Relaxed structures from a DFT study of a Ga vacancy near the interface of Al2O3 on GaN(0001)

They can include metastable forms and reference structures, such as a clean host or a free molecule. Learned potentials proposed many of the starting structures, and made any amorphous part.

A periodic cell (Al104Ga149H8N150O158, charge +3), relaxed in HSE06:
569
Lattice="11.037 11.47 0 -11.92 11.47 0 -0.3313 -0.3754 23.6772" pbc="T T T"
N -3.626 5.493 0.044
N 0.785 10.089 0.04
N 0.36 21.588 0.033
N 2.494 3.986 0.064
N -0.542 4.782 0.126
N -4.531 8.557 0.15
N 8.285 13.92 0.125
N -3.198 13.953 0.103
N 2.085 15.457 0.058
N -0.99 16.266 0.075
N 0.314 1.696 0.188
N 4.632 6.23 0.225
N -7.583 9.367 0.175
N 3.913 9.35 0.205
N -5.394 11.651 0.23
N -0.124 13.172 0.187
N 4.303 17.726 0.156
N 1.246 18.533 0.242
N 1.633 7.078 0.271
N -1.46 7.837 0.295
N -2.328 10.89 0.265
N 9.156 10.898 0.282
N 6.103 11.583 0.255
N -1.833 19.349 0.295
N 7.002 8.355 0.414
Ga 4.264 4.5 0.748
Ga -8.923 10.637 0.739
Ga 2.535 10.617 0.743
Ga -6.816 12.917 0.67
Ga 4.712 12.938 0.676
Ga -9.786 13.672 0.687
Ga 1.716 13.653 0.696
Ga 6.903 15.211 0.679
Ga 3.877 15.931 0.74
Ga -1.019 3.02 0.776
Ga 1.21 5.248 0.785
Ga -1.914 6.006 0.802
Ga -4.928 6.748 0.766
Ga 3.464 7.543 0.8
Ga 0.309 8.364 0.836
Ga -5.82 9.822 0.821
Ga -0.517 11.338 0.788
Ga -3.62 12.154 0.847
Ga -1.444 14.482 0.775
Ga -4.705 14.884 0.774
Ga 0.836 16.701 0.776
Ga 3.06 19.041 0.811
Ga -0.016 19.884 0.836
Ga -0.942 22.838 0.801
Ga -2.812 9.08 0.881
Ga 5.617 9.817 0.912
Ga 7.847 12.208 0.863
Ga -1.962 17.609 0.944
Ga 8.808 9.158 0.963
N -4.803 18.63 1.092
N -5.011 18.553 2.339
N -4.539 15.236 2.646
N 2.107 2.204 2.664
N -0.982 2.985 2.725
N 4.286 4.479 2.727
N 1.219 5.276 2.74
N -4.955 6.799 2.726
N -8.932 10.636 2.702
N 2.524 10.636 2.711
N -0.54 11.391 2.731
N 10.968 11.398 2.738
N -6.737 12.931 2.659
N 4.73 12.935 2.664
N 1.661 13.683 2.666
N -1.424 14.464 2.714
N 6.945 15.213 2.676
N 3.858 15.973 2.702
N 0.786 16.743 2.718
N 2.997 19.044 2.746
N -1.877 6.029 2.753
N 3.4 7.606 2.761
N 0.322 8.356 2.772
N -2.773 9.111 2.803
N 8.781 9.158 2.848
N -5.837 9.869 2.756
N 5.613 9.918 2.814
N -3.641 12.188 2.767
N 7.842 12.18 2.786
N -2.252 17.513 2.778
N -0.073 19.82 2.763
Ga -8.496 12.415 3.35
Ga 2.981 12.42 3.347
Ga 5.19 14.708 3.336
Ga -4.035 16.987 3.282
Ga 0.349 1.721 3.367
Ga 2.492 3.959 3.371
Ga -0.554 4.766 3.39
Ga -3.647 5.513 3.364
Ga 4.451 6.214 3.417
Ga 1.603 7.067 3.4
Ga -1.448 7.817 3.397
Ga -4.533 8.577 3.407
Ga 6.988 8.768 3.436
Ga -7.609 9.365 3.374
Ga 3.833 9.39 3.41
Ga 0.777 10.13 3.408
Ga -2.306 10.892 3.404
Ga 9.209 10.964 3.435
Ga -5.42 11.659 3.371
Ga 6.054 11.725 3.398
Ga -0.085 13.168 3.361
Ga -3.174 13.953 3.388
Ga 8.278 13.983 3.378
Ga -6.316 14.688 3.363
Ga 2.115 15.45 3.36
Ga -0.93 16.2 3.428
Ga 4.322 17.752 3.358
Ga 1.248 18.522 3.396
Ga 0.368 21.61 3.412
Ga -1.821 19.335 3.453
N -4.091 17.025 5.215
N 0.345 1.707 5.318
N -2.743 2.486 5.328
N 2.534 3.997 5.32
N -0.541 4.763 5.339
N -3.637 5.527 5.312
N 4.755 6.308 5.282
N 1.655 7.055 5.342
N -1.426 7.82 5.343
N -4.519 8.597 5.346
N 6.966 8.609 5.33
N -7.615 9.365 5.319
N 3.856 9.374 5.342
N 0.774 10.119 5.348
N -2.303 10.897 5.344
N -5.405 11.663 5.311
N 6.074 11.674 5.333
N -8.498 12.419 5.301
N 2.976 12.418 5.303
N -0.102 13.173 5.312
N -3.187 13.962 5.319
N -6.278 14.707 5.292
N 5.195 14.705 5.293
N 2.091 15.464 5.313
N -0.981 16.229 5.349
N 4.313 17.767 5.308
N 1.22 18.519 5.336
N 0.342 21.588 5.345
N 9.186 10.906 5.363
N -1.854 19.297 5.362
Ga 4.305 4.495 5.94
Ga 6.529 6.821 5.933
Ga -4.518 15.233 5.936
Ga 3.87 15.979 5.932
Ga -0.081 -0.066 6.009
Ga 2.099 2.209 5.984
Ga -0.976 2.979 5.985
Ga -4.08 3.752 5.96
Ga 1.21 5.273 5.999
Ga -1.878 6.035 5.973
Ga -4.953 6.803 5.957
Ga -8.042 7.574 5.955
Ga 3.405 7.6 5.974
Ga 0.328 8.336 5.999
Ga -2.743 9.102 5.982
Ga 8.753 9.121 5.996
Ga -5.847 9.876 5.965
Ga 5.619 9.899 5.976
Ga -8.931 10.637 5.98
Ga 2.526 10.652 5.992
Ga -0.539 11.396 6.003
Ga -3.64 12.158 5.971
Ga 7.845 12.179 5.983
Ga -6.736 12.917 5.956
Ga 4.733 12.938 5.965
Ga 1.657 13.681 5.98
Ga -1.409 14.436 5.992
Ga 0.791 16.741 6.002
Ga -2.314 17.509 5.959
Ga -0.079 19.806 6.005
N 2.095 2.21 7.934
N -0.964 2.963 7.938
N -4.072 3.747 7.904
N 4.312 4.527 7.863
N -1.876 6.029 7.918
N -4.942 6.82 7.897
N 6.536 6.826 7.861
N -8.053 7.577 7.898
N 3.423 7.584 7.903
N 0.343 8.322 7.946
N -2.719 9.102 7.927
N 8.761 9.103 7.925
N -5.85 9.891 7.907
N 5.63 9.89 7.905
N -8.946 10.633 7.919
N 2.525 10.64 7.931
N -3.635 12.15 7.915
N 7.853 12.153 7.921
N -6.746 12.931 7.891
N 4.726 12.928 7.903
N 1.648 13.675 7.934
N -1.403 14.428 7.937
N -4.51 15.233 7.873
N 3.866 15.984 7.871
N -2.325 17.499 7.895
N -0.094 19.79 7.943
N -0.074 -0.087 7.95
N 1.213 5.27 7.959
N -0.523 11.383 7.954
N 0.772 16.737 7.959
Ga 2.565 3.99 8.543
Ga -6.712 6.301 8.495
Ga 4.767 6.315 8.49
Ga -4.505 8.621 8.521
Ga 6.974 8.628 8.518
Ga -7.616 9.366 8.543
Ga 3.858 9.38 8.548
Ga -3.187 13.935 8.528
Ga -6.287 14.713 8.497
Ga 5.19 14.711 8.517
Ga 2.128 15.449 8.549
Ga 0.341 1.681 8.627
Ga -2.745 2.468 8.551
Ga -0.58 4.758 8.586
Ga -3.639 5.533 8.566
Ga 1.669 7.064 8.586
Ga -1.42 7.795 8.591
Ga -10.688 10.093 8.618
Ga 0.783 10.091 8.628
Ga -2.289 10.887 8.589
Ga 9.194 10.896 8.587
Ga -5.415 11.678 8.566
Ga 6.072 11.686 8.557
Ga -8.5 12.405 8.577
Ga 2.974 12.411 8.599
Ga -0.093 13.142 8.641
Ga -1.02 16.227 8.573
Ga -4.085 17.014 8.553
Ga 1.238 18.533 8.579
Ga -1.855 19.267 8.582
N -6.697 6.313 10.415
N 4.785 6.334 10.403
N 6.991 8.674 10.441
N -6.293 14.731 10.418
N 5.189 14.722 10.441
N -2.738 2.467 10.483
N 2.603 3.986 10.496
N -3.664 5.531 10.524
N -1.411 7.757 10.539
N -4.493 8.668 10.45
N -7.627 9.37 10.478
N 3.854 9.391 10.48
N -2.266 10.891 10.536
N 9.22 10.895 10.526
N -5.445 11.725 10.516
N 6.059 11.723 10.491
N -8.526 12.394 10.523
N -3.182 13.937 10.454
N 2.155 15.443 10.503
N -1.049 16.222 10.539
N -4.113 17.016 10.504
N -1.851 19.23 10.528
N 0.336 1.643 10.609
N -0.601 4.75 10.555
N 1.701 7.033 10.563
N -10.679 10.024 10.574
N 0.801 10.022 10.588
N 2.955 12.403 10.55
N -0.095 13.107 10.636
N 1.257 18.503 10.552
Ga 1.223 5.22 11.01
Ga -4.53 15.198 11.027
Ga 0.782 16.69 10.988
Ga -1.005 2.937 11.15
Ga -4.09 3.721 11.072
Ga 4.379 4.569 11.062
Ga -4.966 6.868 11.067
Ga 6.51 6.884 11.076
Ga -7.987 7.581 11.088
Ga 3.493 7.604 11.081
Ga -2.709 9.11 11.1
Ga 8.777 9.12 11.088
Ga -5.851 9.919 11.066
Ga 5.636 9.936 11.058
Ga -1.448 14.404 11.128
Ga 3.932 16.021 11.077
Ga 2.116 2.215 11.164
Ga -8.94 10.61 11.199
Ga 2.536 10.621 11.226
Ga -3.643 12.157 11.162
Ga 7.844 12.154 11.176
Ga -6.794 13.002 11.165
Ga 4.718 12.98 11.162
Ga 1.68 13.689 11.225
Ga -0.101 19.712 11.244
Ga -1.944 6.024 11.277
Ga 0.336 8.237 11.257
Ga -11.986 11.282 11.294
Ga -0.512 11.267 11.317
Ga -2.388 17.499 11.256
H 7.896 12.12 12.716
H -3.596 12.159 12.702
O 1.095 5.012 12.839
O -4.89 7.362 12.834
O 6.594 7.423 12.831
O -4.609 14.83 12.838
O 0.672 16.506 12.815
O -7.594 7.466 12.887
O 3.911 7.551 12.875
O -2.404 8.946 12.925
O -6.155 9.956 12.879
O 5.351 10.048 12.87
O -7.21 13.47 12.928
O 6.872 14.821 12.892
O 4.302 16.183 12.932
O -7.117 16.287 12.898
O -2.824 20.453 12.917
O 1.824 2.416 12.993
O 4.425 13.288 12.96
O -1.074 2.999 13.09
O -2.435 6.124 13.139
O -0.243 10.685 13.112
O -8.917 10.819 13.078
O 2.558 10.842 13.11
O 1.403 13.946 13.074
O -1.527 14.471 13.056
O -2.887 17.624 13.109
O -0.678 22.204 13.094
O 0.223 7.83 13.154
O -0.198 19.337 13.151
Al -3.761 19.164 13.65
Al -3.335 7.656 13.665
Al -6.309 14.794 13.713
Al 0.542 3.556 13.777
Al -6.181 8.342 13.804
Al 5.31 8.444 13.8
Al 5.154 14.714 13.759
Al 0.056 15.074 13.769
Al -2.746 2.897 13.895
Al 4.071 6.114 13.889
Al 0.852 6.368 13.935
Al -7.325 10.833 13.944
Al 4.189 10.983 13.924
Al -3.204 14.342 13.855
Al 3.589 17.501 13.919
Al 0.417 17.857 13.91
Al -0.905 9.173 14.077
Al -1.33 20.698 14.057
Al 1.141 11.071 14.339
Al -10.338 11.155 14.302
Al -9 13.826 14.401
Al 2.339 13.857 14.598
O 2.465 6.199 14.722
O -3.24 12.781 14.743
O 6.999 8.638 14.85
O 8.22 12.805 14.785
O -0.723 16.701 14.774
O 1.988 17.652 14.766
O -0.263 5.256 14.864
Al -2.121 5.731 14.915
O -4.521 8.598 14.852
O -7.78 15.046 14.94
Al -2.565 17.206 14.872
O -7.237 9.374 14.978
O 4.287 9.479 14.961
O -6.38 11.915 14.963
O 3.655 15.014 15.022
O -6.389 6.823 15.058
O 5.091 6.902 15.067
O -1.855 7.614 15.111
O 5.11 11.952 15.071
O -2.941 15.489 15.125
O -2.249 19.093 15.083
O 0.444 0.787 15.21
O -2.511 4.027 15.183
O 0.702 9.545 15.247
O -2.039 10.219 15.213
O 9.477 10.27 15.232
O -8.851 12.192 15.177
O 0 12.21 15.201
O -5.234 14.409 15.16
O 0.284 21.108 15.225
O 1.435 3.122 15.3
O 2.609 12.207 15.256
O 6.2 14.443 15.258
Al -1.76 11.936 15.361
Al 9.731 12.004 15.392
O 0.84 14.622 15.392
Al -4.888 12.614 15.55
Al 6.599 12.649 15.636
O -4.373 17.415 15.648
O -3.931 5.947 15.703
Al -3.527 9.627 15.923
Al 8 9.644 15.937
Al -4.987 7.308 16.129
Al 6.532 7.337 16.106
Al -4.452 15.67 16.208
Al -4.013 4.226 16.295
Al 2.497 6.525 16.457
O -4.232 11.081 16.532
Al -7.413 12.293 16.456
Al 4.075 12.304 16.537
Al 1.98 17.927 16.518
Al 0.672 2.054 16.615
Al 4.131 9.187 16.644
O 7.276 11.074 16.583
Al -7.649 15.409 16.647
Al -0.559 16.44 16.554
Al -0.097 5.187 16.659
Al -7.426 9.129 16.665
Al 0.166 13.386 16.661
Al 3.917 15.401 16.745
O -1.116 1.559 16.822
O 0.783 6.702 16.797
O 2.691 8.217 16.845
O -8.923 8.193 16.86
Al 0.961 8.89 16.88
O -1.594 12.852 16.852
O -2.145 17.255 16.895
O 0.323 17.85 16.935
Al 0.549 20.604 16.877
O -1.709 5.852 17.007
Al -1.903 7.625 17.019
Al -2.266 19.05 16.975
O -3.54 8.287 17.096
O -3.898 19.743 17.074
O -5.779 12.893 17.161
O -8.112 13.819 17.249
O -6.042 15.957 17.219
O 5.733 12.891 17.264
O 3.376 13.816 17.321
O 3.188 5.192 17.378
O -6.177 8.025 17.355
O 5.396 8.091 17.36
O -7.519 10.74 17.441
O 5.483 15.978 17.39
O 2.802 16.66 17.434
O -1.126 20.336 17.43
O 0.162 3.674 17.499
O -0.745 8.885 17.46
O 4.029 10.745 17.507
O -0.506 14.98 17.536
O -3.417 15.253 17.708
O -2.964 3.83 17.783
Al -1.979 2.433 18.042
Al -4.79 11.822 18.044
Al -2.365 13.893 18.009
Al 6.7 11.767 18.106
O -10.395 12.911 18.146
O 1.05 12.845 18.161
O 1.55 9.771 18.474
O -9.935 9.869 18.475
Al -2.807 16.794 18.56
Al -2.417 5.366 18.717
O -3.448 12.635 18.748
O 8.066 12.591 18.762
Al -8.691 13.766 18.906
Al 2.856 13.764 19.006
Al -6.093 16.092 18.978
O -2.221 18.604 18.959
O -1.801 7.229 19.062
Al -6.425 7.667 19.072
Al 5.101 7.669 19.051
Al -1.218 9.274 19.142
Al -1.63 20.798 19.082
O -5.59 10.79 19.23
Al 1.088 11.381 19.195
Al -10.394 11.462 19.201
Al 5.444 16.099 19.211
O 4.67 5.996 19.332
Al -7.404 10.646 19.336
O 5.944 10.718 19.315
O -0.639 10.993 19.333
O -1.087 22.515 19.257
Al 0.318 3.494 19.363
O 2.155 3.677 19.393
Al 2.945 5.317 19.385
O -7.754 8.806 19.424
O -2.805 10.117 19.404
Al 4.108 10.62 19.39
Al -0.144 14.878 19.386
O 1.676 15.124 19.382
Al 2.476 16.773 19.372
O -0.926 2.223 19.483
O -0.781 4.964 19.472
O 1.661 6.618 19.459
O 3.778 8.777 19.492
O 8.703 10.058 19.51
O -1.404 13.644 19.521
O -1.264 16.365 19.531
O -4.441 16.69 19.479
O 4.195 17.473 19.451
O 1.214 18.102 19.471
O 2.957 12.033 19.614
O -8.536 12.074 19.598
O -7.093 14.771 19.639
Al 1.481 19.91 19.638
O -3.949 5.194 19.721
Al 1.95 8.419 19.673
Al -2.081 11.939 19.673
Al 9.432 11.989 19.715
O 4.357 14.735 19.692
Al -0.645 18.115 19.782
Al -0.215 6.664 19.86
O -5.006 8.099 19.946
Al -4.391 9.69 19.868
O 6.525 7.991 20.004
Al 7.12 9.599 19.956
O 0.115 8.486 20.123
O -0.359 19.969 20.063
O 1.147 11.148 21.138
O -10.363 11.197 21.123
Al -4.332 16.576 21.22
O 0.539 3.634 21.306
O 3.135 5.112 21.285
O -7.52 10.619 21.314
O -5.216 13.567 21.339
O 0.067 15.048 21.328
O 2.585 16.593 21.305
O 3.993 10.604 21.353
O -2.633 12.105 21.419
O 8.861 12.075 21.434
O 6.278 13.527 21.358
O 2.05 8.618 21.497
O -9.464 8.65 21.462
O 2.952 13.729 21.544
Al -6.7 14.438 21.479
O 5.357 16.224 21.543
O -1.134 17.796 21.548
O -2.53 3.838 21.595
O -0.716 6.306 21.587
O -4.27 9.762 21.642
Al -8.759 11.932 21.647
O -8.487 13.759 21.551
Al 4.793 14.396 21.555
O -3.05 15.378 21.601
Al -3.886 5.124 21.655
O -3.483 6.915 21.736
O -6.67 7.637 21.746
Al 2.719 11.899 21.668
O -6.018 16.259 21.658
Al 2.247 3.651 21.838
O 4.866 7.609 21.84
O -1.468 9.25 21.752
Al 0.475 9.565 21.765
O 7.257 9.581 21.765
Al 1.785 15.088 21.833
Al -1.338 16.001 21.812
O -1.881 20.695 21.792
Al 0.034 21.065 21.758
Al -0.881 4.506 21.915
Al 6.63 7.903 21.95
Al -4.868 8.066 21.886
Al -3.609 13.59 21.876
Al 7.884 13.598 21.92
O -3.904 18.201 21.867
Al -7.831 9 21.99
Al 3.677 8.98 22.016
Al 4.028 17.354 21.962
Al 4.5 5.861 22.132
Al -1.875 7.518 22.145
Al 8.767 10.438 22.135
Al -2.731 10.463 22.117
Al -2.283 18.97 22.142
H -0.038 1.308 22.846
H -0.472 12.778 22.845
H 1.313 6.734 22.931
H -5.691 11.234 22.888
H 5.78 11.177 22.912
H 0.92 18.194 22.901
N -8.852 11.984 23.636
N 2.646 11.969 23.655
N -6.706 14.329 23.662
N 4.815 14.314 23.654
